Relaxed point defects in InGa3As2Sb2 (C2)

Each is one defect in a periodic cell, named by the atoms that it adds and removes. Nearby atoms may have rearranged, and its site needn't be the most stable one. Unless it was free, the lattice is the bulk crystal's, which may come from another functional.

One interstitial As atom (As13Ga18In6Sb12, charge -3), relaxed in r2SCAN+rVV10:
49
Lattice="-6.685 -8.9747 0.0123 6.685 -8.9747 -0.0123 -5.4223 0 10.6903" pbc="T T T"
In -0.031 -16.639 0.004
In -0.106 -10.796 0.087
As 4.522 -9.066 0.617
As -2.203 -12.216 0.807
Ga 2.574 -7.489 0.789
As -2.138 -6.102 0.91
Ga 2.687 -13.438 1.258
Ga -4.021 -10.649 1.331
Sb 0.66 -8.841 1.9
Sb 0.607 -14.897 2.084
Sb 0.585 -3.06 2.087
Ga -1.337 -1.325 2.638
Ga -1.6 -13.623 2.793
Ga -1.333 -7.371 2.801
Sb 3.052 -6.385 3.04
Sb -3.353 -9.004 3.305
Sb -3.366 -2.809 3.28
Ga 1.587 -9.922 4.117
Ga -5.409 -7.524 4.074
Ga 1.31 -4.671 4.085
As -0.129 -11.541 4.176
As -7.254 -9.056 4.656
As -0.623 -6.088 4.738
As -1.958 -13.765 5.195
In -2.461 -10.848 5.249
In -2.739 -4.642 5.322
In -2.319 -16.333 5.68
As -4.876 -6.03 5.946
As -4.721 -12.131 6.032
Ga 0.18 -13.106 6.059
As 2.113 -8.705 6.165
Ga -6.595 -10.561 6.54
Ga 0.005 -7.482 6.654
Sb -2.108 -8.961 7.346
Sb -2.062 -2.885 7.391
Ga -4.204 -7.388 7.868
Ga -3.92 -13.467 8.023
Ga -4.105 -1.319 7.995
Sb -8.386 -5.917 8.064
Sb -6.145 -2.934 8.432
Sb -6.104 -14.845 8.656
Sb -6.164 -9.001 8.679
Ga -1.502 -10.51 9.412
Ga -1.524 -4.462 9.434
As -3.437 -5.994 9.703
Ga -8.28 -7.717 9.829
As -3.355 -12.062 9.995
As -10.113 -9.253 10.132
In -5.573 -4.686 10.56

One interstitial As atom (As13Ga18In6Sb12, charge -2, atomic moments summing to 0.5 μB), loosely relaxed in r2SCAN+rVV10:
49
Lattice="-6.685 -8.9747 0.0123 6.685 -8.9747 -0.0123 -5.4223 0 10.6903" pbc="T T T"
In -0.099 -10.759 0.098
As 4.537 -9.077 0.631
As -2.176 -12.201 0.806
Ga 2.629 -7.487 0.848
As -2.171 -6.124 0.809
Ga 2.685 -13.455 1.23
Ga -4.01 -10.657 1.319
Sb 0.658 -8.789 1.909
Sb 0.63 -14.917 2.088
Sb 0.588 -3.058 2.084
Ga -1.33 -1.332 2.647
Ga -1.376 -7.354 2.749
Ga -1.455 -13.486 2.862
Sb -3.543 -15.185 3.04
Sb -3.358 -9.019 3.296
Sb -3.35 -2.84 3.262
Ga 1.588 -9.964 4.058
Ga -5.401 -7.543 4.077
Ga 1.276 -4.637 4.105
As -0.185 -11.583 4.202
As -7.26 -9.06 4.658
As -0.632 -6.093 4.694
In -2.51 -10.838 5.292
In -2.716 -4.64 5.326
As -1.918 -13.763 5.386
In -2.434 -16.372 5.534
As -4.832 -6.055 5.95
As -4.756 -12.126 6.041
Ga 0.276 -13.127 6.086
As 2.058 -8.774 6.144
Ga -6.618 -10.562 6.542
Ga -0.016 -7.49 6.616
Sb -2.098 -8.962 7.363
Sb -2.06 -2.9 7.401
Ga -4.183 -7.383 7.899
Sb -1.782 -14.842 8.04
Ga -4.104 -1.352 7.995
Ga -3.993 -13.429 8.057
Sb -6.134 -2.941 8.451
Sb -6.129 -14.868 8.636
Sb -6.133 -9.016 8.663
Ga -1.502 -10.516 9.42
Ga -1.517 -4.464 9.451
Ga -8.287 -7.787 9.719
As -3.415 -6.003 9.748
As -3.373 -12.036 10.011
As -10.139 -9.265 10.124
In -5.558 -4.701 10.579
In -5.459 -16.633 10.687

One interstitial Sb atom (As12Ga18In6Sb13, charge +1), loosely relaxed in r2SCAN+rVV10:
49
Lattice="-6.685 -8.9747 0.0123 6.685 -8.9747 -0.0123 -5.4223 0 10.6903" pbc="T T T"
Ga -4.669 -10.374 0.733
As 4.575 -9.108 0.731
Sb -1.913 -12.211 0.822
As -2.145 -6.187 0.766
Ga 2.771 -7.5 1.192
Ga -3.914 -4.541 1.199
As -2.486 -9.693 1.288
Sb 0.702 -8.901 1.989
Sb 0.773 -15.02 2.058
Sb 0.562 -3.03 2.072
Ga -1.4 -1.413 2.698
Ga -1.211 -7.262 2.791
Ga -1.215 -13.584 2.934
Sb -3.415 -2.972 3.248
Sb -3.345 -15.001 3.319
Sb -3.102 -8.894 3.684
Ga 1.219 -10.492 3.994
Ga -5.37 -7.601 4.114
Ga -5.275 -13.423 4.169
As -7.25 -9.115 4.612
As -0.484 -12.136 4.708
As -0.514 -5.905 4.654
In -2.74 -4.686 5.335
In -2.698 -16.754 5.373
In -2.535 -10.821 5.592
As 1.763 -9.057 5.883
As -4.753 -12.055 6.11
As -4.768 -6.181 6.054
Ga -6.63 -10.504 6.53
Ga 0.019 -7.433 6.512
Ga -6.606 -4.633 6.594
Sb -2.102 -2.846 7.318
Sb -2.009 -15 7.416
Sb -1.957 -8.905 7.504
Ga -4.228 -1.409 7.764
Ga -4.019 -13.421 8.001
Ga -4.076 -7.443 8.034
Sb -6.188 -14.779 8.56
Sb -6.112 -8.994 8.613
Sb -6.055 -3.045 8.614
Ga -1.643 -4.442 9.329
Ga -1.345 -10.526 9.482
Ga -8.202 -7.612 9.517
As -10.35 -8.89 9.581
As -3.128 -12.153 9.895
As -3.332 -6.11 9.955
In -5.641 -16.508 10.622
In -5.156 -10.727 10.581
In -5.477 -4.807 10.688

One interstitial Sb atom (As12Ga18In6Sb13, charge +3), relaxed in r2SCAN+rVV10:
49
Lattice="-6.685 -8.9747 0.0123 6.685 -8.9747 -0.0123 -5.4223 0 10.6903" pbc="T T T"
In 0.032 -4.689 0.079
As -2.126 -11.955 0.546
As 4.585 -9.048 0.692
As -2.11 -6.041 0.712
Ga -3.984 -10.469 1.165
Ga 2.73 -7.538 1.156
Ga -3.885 -4.42 1.203
Sb 0.73 -14.886 1.979
Sb 0.671 -8.907 2.073
Sb 0.699 -2.911 2.115
Ga -1.391 -13.21 2.431
Ga -1.303 -7.298 2.646
Ga -1.339 -1.334 2.64
Sb -3.46 -14.861 3.201
Sb -3.187 -9.02 3.207
Sb -3.348 -2.889 3.259
Ga 1.246 -10.521 4.074
Ga -5.173 -7.629 4.094
Ga -5.476 -13.407 4.216
Sb -0.808 -15.02 4.627
As -0.617 -12.088 4.617
As -7.296 -9.014 4.631
As -0.599 -6.051 4.621
In -2.683 -4.625 5.3
In -3.008 -16.819 5.425
In -2.719 -10.684 5.389
As -4.863 -11.977 6.087
As 1.641 -9.198 6.124
As -4.763 -6.038 6.082
Ga -6.704 -10.421 6.621
Ga -0.055 -7.457 6.555
Ga -6.551 -4.362 6.796
Sb -2.066 -8.912 7.417
Sb -2.068 -2.921 7.394
Sb -2.077 -14.869 7.457
Ga -4.119 -13.277 8.005
Ga -4.058 -7.341 8.041
Ga -4.038 -1.365 8.064
Sb -6.093 -14.883 8.591
Sb -6.086 -8.861 8.627
Sb -6.059 -2.835 8.809
Ga -1.478 -4.513 9.41
Ga -1.516 -10.443 9.484
Ga -8.133 -7.5 9.522
As -3.313 -12.046 9.954
As -10.005 -9.017 9.981
As -3.307 -6.054 9.981
In -5.456 -16.649 10.628
In -5.373 -10.608 10.655

One interstitial Sb atom (As12Ga18In6Sb13, charge -1), loosely relaxed in r2SCAN+rVV10:
49
Lattice="-6.685 -8.9747 0.0123 6.685 -8.9747 -0.0123 -5.4223 0 10.6903" pbc="T T T"
Sb -1.351 -12.499 0.292
As 4.545 -9.001 0.692
As -2.085 -6.228 0.718
Ga -3.929 -4.624 1.147
Ga -4.51 -10.306 1.296
As -2.151 -10.265 1.303
Ga 2.717 -7.442 1.268
Sb 0.658 -8.89 2.059
Sb 0.461 -3.055 2.112
Sb 0.741 -14.989 2.187
Ga -1.246 -13.401 2.721
Ga -1.428 -1.328 2.654
Ga -1.418 -7.339 2.774
Sb -3.426 -2.962 3.147
Sb -3.346 -14.843 3.288
Sb -3.595 -8.77 3.411
Ga 1.228 -10.533 4.041
Ga 1.228 -4.532 4.155
Ga -5.512 -7.399 4.388
As -0.652 -12.012 4.615
As -7.334 -9.056 4.637
As -0.632 -6.062 4.681
In -2.769 -10.621 5.274
In -2.754 -4.619 5.268
In -2.693 -16.56 5.409
As 1.882 -9.09 5.914
As -4.801 -12.084 6.04
As -4.869 -5.878 6.163
Ga -6.652 -10.524 6.501
Ga 0.026 -7.601 6.484
Ga -0.188 -13.44 6.58
Sb -2.093 -2.859 7.314
Sb -2.081 -8.922 7.386
Sb -1.934 -15.093 7.633
Ga -3.952 -13.451 7.9
Ga -4.111 -1.326 7.924
Ga -4.077 -7.286 7.986
Sb -6.106 -14.915 8.435
Sb -6.038 -8.939 8.506
Sb -6.064 -2.903 8.562
Ga -1.586 -4.609 9.165
Ga -1.336 -10.432 9.435
As -3.001 -12.2 9.82
As -10.29 -9.021 9.94
As -3.351 -6.084 9.977
Ga -7.928 -8.417 10.282
In -4.833 -10.525 10.442
In -5.501 -4.72 10.61
In -5.563 -16.448 10.675

One interstitial Sb atom (As12Ga18In6Sb13, charge -3), loosely relaxed in r2SCAN+rVV10:
49
Lattice="-6.685 -8.9747 0.0123 6.685 -8.9747 -0.0123 -5.4223 0 10.6903" pbc="T T T"
As -2.218 -6.024 0.64
As 4.548 -9.116 0.664
As -2.215 -12.004 0.912
Ga 2.582 -13.446 0.988
Ga -4.067 -10.389 1.238
Ga 2.701 -7.539 1.196
Sb 0.549 -14.887 1.93
Sb 0.52 -8.821 1.997
Sb 0.621 -2.979 2.023
Ga -1.468 -7.222 2.636
Ga -1.393 -13.333 2.749
Ga -1.348 -1.385 2.688
Sb 3.113 -11.668 2.864
Sb -3.348 -14.985 3.285
Sb -3.492 -8.774 3.269
Ga 1.104 -10.378 4.008
Ga -5.371 -13.484 4.08
Ga -5.432 -7.212 4.159
As -0.718 -11.951 4.626
As -7.245 -9.054 4.574
As -0.45 -6.118 4.581
Sb -4.296 -4.631 4.703
In -2.834 -10.589 5.28
In -2.637 -16.663 5.406
As -4.885 -12.032 6.004
As 1.967 -9.172 5.993
In -2.123 -5.062 6.239
Ga -6.42 -4.407 6.413
Ga 0.105 -7.652 6.466
Ga -6.567 -10.286 6.623
As -5.68 -6.783 6.584
Sb -2.055 -14.801 7.399
Sb -2.023 -8.963 7.386
Ga -3.462 -6.784 7.627
Sb -1.837 -2.743 7.613
Ga -4.181 -13.408 7.9
Ga -4.048 -1.432 8.02
Sb -6.25 -14.884 8.508
Sb -6.095 -2.964 8.595
Sb -5.895 -8.769 8.696
Ga -1.533 -10.552 9.439
Ga -8.154 -7.536 9.39
Ga -8.17 -13.383 9.668
As -3.483 -12.044 9.809
As -10.069 -9.019 9.953
As -3.273 -6.074 9.979
In -5.541 -16.613 10.548
In -5.444 -4.75 10.629
In -5.61 -10.679 10.656

One interstitial Sb atom (As12Ga18In6Sb13, charge +2, atomic moments summing to 0.5 μB), loosely relaxed in r2SCAN+rVV10:
49
Lattice="-6.685 -8.9747 0.0123 6.685 -8.9747 -0.0123 -5.4223 0 10.6903" pbc="T T T"
In 0.042 -4.701 0.047
As -2.122 -11.939 0.56
As 4.604 -9.072 0.716
As -2.11 -6.03 0.706
Ga 2.749 -7.544 1.143
Ga 2.773 -13.401 1.19
Ga -3.98 -10.456 1.182
Sb 0.709 -14.874 2
Sb 0.669 -8.861 2.052
Sb 0.711 -2.942 2.09
Ga -1.354 -13.127 2.491
Ga -1.342 -1.422 2.649
Ga -1.332 -7.287 2.651
Sb -3.466 -14.843 3.17
Sb -3.271 -8.954 3.224
Sb -3.403 -2.886 3.261
Ga 1.242 -10.408 4.08
Ga -5.323 -7.634 4.133
Ga -5.467 -13.413 4.212
Sb -0.937 -15.002 4.589
As -0.585 -11.959 4.609
As -0.613 -6.032 4.623
As -7.283 -9.197 4.662
In -2.72 -4.628 5.303
In -2.881 -16.903 5.448
In -2.705 -10.621 5.372
As -4.783 -12.029 6.092
As 1.681 -9.132 6.138
As -4.793 -6.042 6.067
Ga -6.673 -10.562 6.613
Ga -0.057 -7.426 6.565
Ga -6.568 -4.333 6.692
Sb -2.058 -8.894 7.435
Sb -2.079 -2.949 7.419
Sb -2.026 -14.875 7.465
Ga -4.07 -13.316 8.017
Ga -4.075 -7.34 8.018
Ga -4.035 -1.355 8.071
Sb -6.093 -14.865 8.605
Sb -6.088 -8.903 8.585
Sb -6.048 -2.859 8.765
Ga -1.487 -4.514 9.442
Ga -1.482 -10.451 9.486
Ga -8.112 -7.519 9.521
As -3.3 -12.04 9.953
As -10.006 -9.01 9.993
As -3.3 -6.078 9.968
In -5.458 -16.633 10.646
In -5.366 -10.597 10.65

One interstitial Sb atom (As12Ga18In6Sb13, charge -2, atomic moments summing to 0.5 μB), loosely relaxed in r2SCAN+rVV10:
49
Lattice="-6.685 -8.9747 0.0123 6.685 -8.9747 -0.0123 -5.4223 0 10.6903" pbc="T T T"
As -2.205 -6.004 0.639
As 4.554 -9.126 0.665
As -2.141 -11.965 0.859
Ga 2.578 -13.448 1.034
Ga -4.025 -10.396 1.218
Ga 2.733 -7.527 1.204
Sb 0.55 -14.909 2.014
Sb 0.529 -8.748 2.008
Sb 0.659 -2.978 2.013
Ga -1.348 -1.435 2.632
Ga -1.375 -13.287 2.734
Ga -1.5 -7.185 2.657
Sb 3.115 -11.691 2.947
Sb -3.328 -14.949 3.268
Sb -3.511 -8.777 3.255
Ga 1.123 -10.321 3.991
Ga -5.379 -13.495 4.077
Ga -5.599 -7.45 4.189
As -0.714 -11.868 4.59
As -7.359 -9.173 4.6
As -0.487 -6.091 4.609
Sb -4.334 -4.789 4.622
In -2.836 -10.549 5.278
In -2.664 -16.635 5.397
As -4.85 -12.051 5.988
As 1.956 -9.139 6.002
In -2.212 -5.092 6.262
Ga -6.4 -4.305 6.351
Ga 0.095 -7.635 6.471
Ga -6.594 -10.413 6.587
As -5.737 -6.742 6.595
Sb -1.996 -14.772 7.363
Sb -2.005 -8.97 7.402
Sb -1.887 -2.769 7.626
Ga -3.528 -6.866 7.702
Ga -4.142 -13.385 7.907
Ga -4.051 -1.38 8.035
Sb -6.208 -14.877 8.505
Sb -5.933 -8.806 8.578
Sb -6.066 -2.95 8.591
Ga -1.506 -10.563 9.442
Ga -8.139 -7.502 9.382
Ga -8.134 -13.391 9.661
As -3.447 -12.046 9.829
As -10.053 -8.991 9.964
As -3.255 -6.064 10.004
In -5.527 -16.597 10.584
In -5.429 -4.735 10.632
In -5.506 -10.608 10.67

One interstitial Ga atom (As12Ga19In6Sb12, charge +3), loosely relaxed in r2SCAN+rVV10:
49
Lattice="-6.685 -8.9747 0.0123 6.685 -8.9747 -0.0123 -5.4223 0 10.6903" pbc="T T T"
As -2.175 -12.037 0.684
As 4.599 -9.029 0.668
As -2.028 -6.105 0.678
Ga 2.739 -7.515 1.146
Ga -3.987 -10.467 1.248
Ga -3.859 -4.597 1.178
Sb 0.66 -14.938 2.073
Sb 0.692 -8.9 2.111
Sb 0.64 -2.924 2.057
Ga 0.761 -11.989 2.153
Ga -1.344 -1.325 2.636
Ga -1.505 -13.424 2.656
Ga -1.357 -7.364 2.68
Sb -3.493 -14.957 3.286
Sb -3.4 -8.873 3.264
Sb -3.363 -2.873 3.339
Ga 1.198 -4.478 4.127
Ga -5.449 -7.536 4.201
Ga 1.292 -10.335 4.337
As -0.593 -12.019 4.616
As -0.6 -6.071 4.629
As -7.309 -9.058 4.656
In -2.714 -10.618 5.325
In -2.688 -16.619 5.363
In -2.704 -4.721 5.364
As -4.789 -12.039 6.031
As -4.825 -6.063 6.046
As 1.885 -8.928 6.191
Ga -6.64 -10.519 6.555
Ga -0.016 -7.433 6.604
Ga -6.638 -4.508 6.569
Sb -2.022 -14.869 7.4
Sb -2.026 -8.913 7.418
Sb -2.044 -2.91 7.38
Ga -4.048 -13.336 7.994
Ga -4.012 -7.338 8.014
Ga -4.041 -1.362 8.052
Sb -6.105 -8.823 8.542
Sb -6.105 -14.821 8.617
Sb -6.079 -2.905 8.586
Ga -1.499 -4.478 9.45
Ga -1.445 -10.488 9.469
Ga -8.184 -7.494 9.468
As -3.289 -12.05 9.961
As -9.986 -9.055 10.008
As -3.313 -6.047 9.965
In -5.413 -16.62 10.617
In -5.488 -10.634 10.553
In -5.404 -4.648 10.652

One interstitial Ga atom (As12Ga19In6Sb12, charge +1), relaxed in r2SCAN+rVV10:
49
Lattice="-6.685 -8.9747 0.0123 6.685 -8.9747 -0.0123 -5.4223 0 10.6903" pbc="T T T"
In 0.04 -4.671 0.044
As -2.091 -11.99 0.611
As 4.587 -9.014 0.705
As -2.088 -6.04 0.713
Ga -3.944 -10.47 1.179
Ga 2.726 -7.476 1.178
Ga -3.907 -4.445 1.187
Sb 0.733 -14.887 2.008
Sb 0.682 -8.893 2.064
Sb 0.701 -2.903 2.089
Ga -1.358 -13.266 2.534
Ga -1.33 -1.332 2.649
Ga -1.316 -7.314 2.655
Sb -3.419 -14.859 3.221
Sb -3.265 -8.965 3.23
Sb -3.352 -2.892 3.246
Ga 1.251 -10.484 4.094
Ga -5.292 -7.556 4.098
Ga -5.445 -13.428 4.169
Ga -0.738 -14.95 4.648
As -0.586 -12.05 4.621
As -7.285 -9.024 4.628
As -0.59 -6.049 4.62
In -2.684 -4.627 5.311
In -2.862 -16.709 5.364
In -2.688 -10.66 5.36
As -4.818 -12.006 6.069
As 1.771 -9.12 6.083
As -4.767 -6.037 6.068
Ga -0.004 -7.47 6.545
Ga -6.67 -10.442 6.565
Ga -6.592 -4.401 6.709
Sb -2.052 -14.876 7.441
Sb -2.035 -8.902 7.416
Sb -2.04 -2.909 7.399
Ga -4.071 -13.29 8.012
Ga -4.039 -7.329 8.009
Ga -4.039 -1.354 8.039
Sb -6.075 -14.879 8.591
Sb -6.08 -8.863 8.596
Sb -6.061 -2.853 8.737
Ga -1.456 -4.497 9.426
Ga -1.477 -10.43 9.494
Ga -8.133 -7.475 9.502
As -3.303 -12.017 9.957
As -9.983 -9.033 9.978
As -3.297 -6.049 9.957
In -5.419 -16.631 10.644
In -5.389 -10.596 10.649

One interstitial Ga atom (As12Ga19In6Sb12, charge +2, atomic moments summing to 0.6 μB), relaxed in r2SCAN+rVV10:
49
Lattice="-6.685 -8.9747 0.0123 6.685 -8.9747 -0.0123 -5.4223 0 10.6903" pbc="T T T"
As -2.151 -12.033 0.694
As 4.594 -9.034 0.671
As -2.026 -6.11 0.686
Ga -3.978 -10.465 1.24
Ga 2.734 -7.506 1.154
Ga -3.86 -4.591 1.193
Sb 0.66 -14.952 2.082
Ga 0.75 -11.984 2.132
Sb 0.677 -8.899 2.084
Sb 0.654 -2.925 2.069
Ga -1.337 -1.321 2.631
Ga -1.49 -13.421 2.668
Ga -1.358 -7.356 2.691
Sb -3.483 -14.956 3.281
Sb -3.393 -8.888 3.267
Sb -3.334 -2.893 3.33
Ga 1.208 -4.48 4.134
Ga -5.445 -7.525 4.192
Ga 1.299 -10.35 4.302
As -0.592 -12.036 4.629
As -7.312 -9.06 4.641
As -0.603 -6.065 4.632
In -2.71 -10.622 5.327
In -2.689 -16.613 5.367
In -2.7 -4.699 5.374
As -4.794 -12.038 6.042
As -4.816 -6.057 6.05
As 1.884 -8.946 6.175
Ga -6.66 -10.514 6.529
Ga -0.016 -7.439 6.594
Ga -6.642 -4.503 6.575
Sb -2.032 -14.865 7.418
Sb -2.03 -8.918 7.423
Sb -2.046 -2.916 7.405
Ga -4.061 -13.324 8.003
Ga -4.022 -7.333 7.999
Ga -4.05 -1.363 8.051
Sb -6.114 -8.826 8.507
Sb -6.108 -14.834 8.617
Sb -6.081 -2.915 8.602
Ga -1.453 -10.488 9.473
Ga -8.176 -7.487 9.468
Ga -1.496 -4.477 9.467
As -3.307 -12.045 9.973
As -9.984 -9.057 10.001
As -3.315 -6.058 9.961
In -5.496 -10.589 10.532
In -5.415 -16.626 10.619
In -5.399 -4.649 10.666

One interstitial In atom (As12Ga18In7Sb12, charge +1), relaxed in r2SCAN+rVV10:
49
Lattice="-6.685 -8.9747 0.0123 6.685 -8.9747 -0.0123 -5.4223 0 10.6903" pbc="T T T"
In 0.022 -4.692 0.088
As -2.127 -11.974 0.568
As 4.558 -9.002 0.728
As -2.119 -6.039 0.737
Ga 2.753 -13.406 1.173
Ga -3.976 -10.477 1.169
Ga 2.694 -7.47 1.18
Sb 0.723 -14.884 1.998
Sb 0.661 -8.89 2.065
Sb 0.674 -2.899 2.109
Ga -1.405 -13.239 2.499
Ga -1.332 -7.315 2.665
Ga -1.364 -1.334 2.661
Sb -3.48 -14.858 3.22
Sb -3.233 -9.019 3.223
Sb -3.394 -2.884 3.248
Ga 1.205 -10.485 4.096
Ga -5.24 -7.597 4.081
Ga -5.484 -13.419 4.19
As -0.614 -12.044 4.633
As -7.311 -9.032 4.638
As -0.623 -6.048 4.629
In -0.789 -14.998 4.673
In -2.717 -4.621 5.304
In -2.979 -16.77 5.393
In -2.713 -10.675 5.387
As -4.851 -12.007 6.09
As 1.665 -9.169 6.124
As -4.784 -6.035 6.077
Ga -6.704 -10.442 6.579
Ga -0.058 -7.464 6.559
Ga -6.602 -4.362 6.78
Sb -2.077 -8.904 7.431
Sb -2.081 -2.908 7.392
Sb -2.094 -14.888 7.477
Ga -4.105 -13.29 8.028
Ga -4.07 -7.322 8.016
Ga -4.073 -1.364 8.068
Sb -6.112 -14.877 8.593
Sb -6.113 -8.849 8.6
Sb -6.082 -2.837 8.82
Ga -1.496 -4.497 9.409
Ga -1.507 -10.412 9.518
Ga -8.164 -7.476 9.533
As -3.331 -12.004 9.96
As -10.02 -9.027 9.99
As -3.324 -6.05 9.959
In -5.455 -16.626 10.647
In -5.416 -10.583 10.645

One interstitial In atom (As12Ga18In7Sb12, charge +2, atomic moments summing to 0.6 μB), relaxed in r2SCAN+rVV10:
49
Lattice="-6.685 -8.9747 0.0123 6.685 -8.9747 -0.0123 -5.4223 0 10.6903" pbc="T T T"
In 0.01 -4.688 0.075
As -2.14 -11.964 0.575
As 4.569 -9.03 0.709
As -2.125 -6.04 0.726
Ga 2.764 -13.4 1.184
Ga -3.994 -10.469 1.172
Ga 2.716 -7.501 1.183
Sb 0.707 -14.869 2.001
Sb 0.661 -8.891 2.071
Sb 0.671 -2.903 2.109
Ga -1.4 -13.217 2.49
Ga -1.327 -7.296 2.659
Ga -1.361 -1.333 2.656
Sb -3.452 -14.859 3.232
Sb -3.241 -8.993 3.22
Sb -3.379 -2.888 3.257
Ga 1.221 -10.494 4.088
Ga -5.245 -7.591 4.103
Ga -5.479 -13.419 4.195
As -0.629 -12.043 4.616
As -7.319 -9.024 4.642
As -0.615 -6.045 4.629
In -0.799 -15 4.661
In -2.703 -4.617 5.309
In -2.973 -16.779 5.416
In -2.729 -10.662 5.391
As -4.859 -11.996 6.082
As 1.667 -9.168 6.115
As -4.772 -6.039 6.083
Ga -6.704 -10.432 6.591
Ga -0.057 -7.456 6.56
Ga -6.599 -4.379 6.749
Sb -2.078 -8.897 7.431
Sb -2.069 -2.91 7.4
Sb -2.104 -14.889 7.469
Ga -4.12 -13.279 8.016
Ga -4.074 -7.33 8.042
Ga -4.06 -1.365 8.061
Sb -6.111 -14.875 8.598
Sb -6.11 -8.858 8.613
Sb -6.083 -2.848 8.788
Ga -1.497 -4.502 9.421
Ga -1.523 -10.43 9.495
Ga -8.157 -7.488 9.528
As -3.337 -12.022 9.96
As -10.028 -9.018 9.989
As -3.323 -6.051 9.986
In -5.464 -16.627 10.65
In -5.41 -10.592 10.659

In in place of one As atom (As11Ga18In7Sb12, charge -2), loosely relaxed in r2SCAN+rVV10:
48
Lattice="-6.685 -8.9747 0.0123 6.685 -8.9747 -0.0123 -5.4223 0 10.6903" pbc="T T T"
In 0.047 -4.679 0.076
In -2.135 -12.074 0.74
As 4.573 -9.022 0.707
As -2.099 -6.067 0.714
Ga 2.71 -13.49 1.155
Ga -3.975 -10.389 1.167
Ga 2.729 -7.449 1.238
Sb 0.68 -8.896 2.045
Sb 0.674 -14.907 2.116
Sb 0.676 -2.877 2.11
Ga -1.363 -7.366 2.668
Ga -1.384 -1.369 2.661
Ga -1.291 -13.287 2.781
Sb -3.424 -2.922 3.207
Sb -3.315 -14.896 3.321
Sb -3.4 -8.903 3.297
Ga -5.403 -13.475 4.134
Ga 1.218 -10.481 4.107
Ga -5.422 -7.49 4.172
As -7.295 -9.061 4.634
As -0.605 -6.045 4.595
As -0.562 -12.061 4.752
In -2.695 -10.659 5.339
In -2.724 -4.631 5.281
In -2.724 -16.66 5.371
As 1.862 -9.095 6.04
As -4.81 -12.041 6.059
As -4.805 -6.035 6.062
Ga -6.696 -10.504 6.549
Ga 0.035 -7.502 6.497
Ga -6.618 -4.471 6.668
Sb -2.029 -14.879 7.421
Sb -2.034 -8.908 7.412
Sb -2.071 -2.943 7.379
Ga -4.068 -13.324 8.015
Ga -4.113 -7.385 7.98
Ga -4.037 -1.341 8.031
Sb -6.149 -14.866 8.518
Sb -6.112 -8.92 8.572
Sb -6.019 -2.918 8.702
Ga -1.41 -10.466 9.47
Ga -8.155 -7.484 9.476
Ga -1.54 -4.543 9.451
As -3.253 -12.023 9.934
As -3.363 -6.143 9.929
As -10.084 -8.944 9.971
In -5.396 -10.673 10.645
In -5.495 -16.517 10.651

In in place of one As atom (As11Ga18In7Sb12, charge -1, atomic moments summing to 0.6 μB), relaxed in r2SCAN+rVV10:
48
Lattice="-6.685 -8.9747 0.0123 6.685 -8.9747 -0.0123 -5.4223 0 10.6903" pbc="T T T"
In 0.049 -4.648 0.045
In 0.086 -10.697 0.097
In -2.21 -12.09 0.696
As 4.569 -9.035 0.715
As -2.072 -6.067 0.685
Ga -4.014 -10.383 1.217
Ga 2.75 -7.439 1.198
Ga -3.932 -4.525 1.166
Sb 0.721 -14.933 2.088
Sb 0.71 -8.86 2.099
Sb 0.632 -2.865 2.107
Ga -1.36 -7.342 2.658
Ga -1.412 -1.364 2.692
Ga -1.153 -13.265 2.766
Sb -3.304 -14.788 3.215
Sb -3.426 -2.945 3.225
Sb -3.395 -8.88 3.299
Ga -5.423 -13.447 4.126
Ga 1.263 -10.461 4.138
Ga -5.441 -7.506 4.184
As -0.6 -6.044 4.594
As -0.548 -12.018 4.743
As -7.315 -9.048 4.655
In -2.708 -16.566 5.313
In -2.707 -10.649 5.338
In -2.745 -4.679 5.297
As 1.914 -9.041 6.03
As -4.812 -12.038 6.058
As -4.844 -6.069 6.077
Ga 0.034 -7.512 6.485
Ga -6.712 -10.523 6.564
Ga -6.634 -4.477 6.659
Sb -2.037 -14.872 7.424
Sb -2.038 -8.911 7.41
Sb -2.089 -2.965 7.372
Ga -4.086 -13.324 8.024
Ga -4.149 -7.445 7.997
Ga -4.025 -1.326 8.022
Sb -6.143 -14.891 8.513
Sb -6.14 -9.005 8.643
Sb -6.026 -2.892 8.668
Ga -1.548 -4.601 9.412
Ga -1.423 -10.462 9.47
Ga -8.16 -7.504 9.474
As -3.255 -12.039 9.946
As -3.391 -6.153 9.908
As -10.077 -8.964 9.986
In -5.498 -16.548 10.641

In in place of one Sb atom (As12Ga18In7Sb11, charge -1, atomic moments summing to 0.6 μB), relaxed in r2SCAN+rVV10:
48
Lattice="-6.685 -8.9747 0.0123 6.685 -8.9747 -0.0123 -5.4223 0 10.6903" pbc="T T T"
In -0.021 -16.612 0.013
In 0.04 -4.657 0.02
As -2.098 -12.056 0.707
As 4.581 -9.09 0.666
As -2.085 -6.049 0.701
Ga -3.952 -10.5 1.207
Ga -3.942 -4.502 1.211
Ga 2.797 -7.487 1.271
Sb 0.666 -14.849 2.068
Sb 0.682 -8.909 2.052
Sb 0.698 -2.951 2.118
Ga -1.332 -1.379 2.643
Ga -1.384 -13.33 2.74
Ga -1.343 -7.347 2.667
In -3.391 -14.814 3.219
Sb -3.382 -8.906 3.249
Sb -3.382 -2.907 3.259
Ga 1.256 -10.43 4.137
Ga -5.454 -7.488 4.103
Ga -5.383 -13.543 4.209
As -0.568 -11.991 4.628
As -7.303 -9.051 4.626
As -0.652 -6.042 4.635
In -2.731 -16.613 5.281
In -2.715 -10.646 5.333
In -2.753 -4.657 5.334
As -4.847 -6.068 6.04
As -4.844 -12.004 6.073
As 1.876 -9.022 6.065
Ga 0.01 -13.455 6.526
Ga -0.006 -7.479 6.538
Ga -6.681 -10.452 6.578
Sb -2.065 -14.871 7.378
Sb -2.055 -8.906 7.418
Sb -2.051 -2.925 7.417
Ga -4.082 -13.308 8.008
Ga -4.076 -7.323 8.007
Ga -4.058 -1.355 8.027
Sb -6.101 -14.883 8.604
Sb -6.104 -8.883 8.618
Sb -6.07 -2.943 8.606
Ga -1.457 -10.505 9.446
Ga -8.163 -7.471 9.475
Ga -1.483 -4.505 9.482
As -3.318 -12.046 9.972
As -10.015 -9.034 9.993
As -3.309 -6.088 9.983
In -5.435 -10.65 10.687
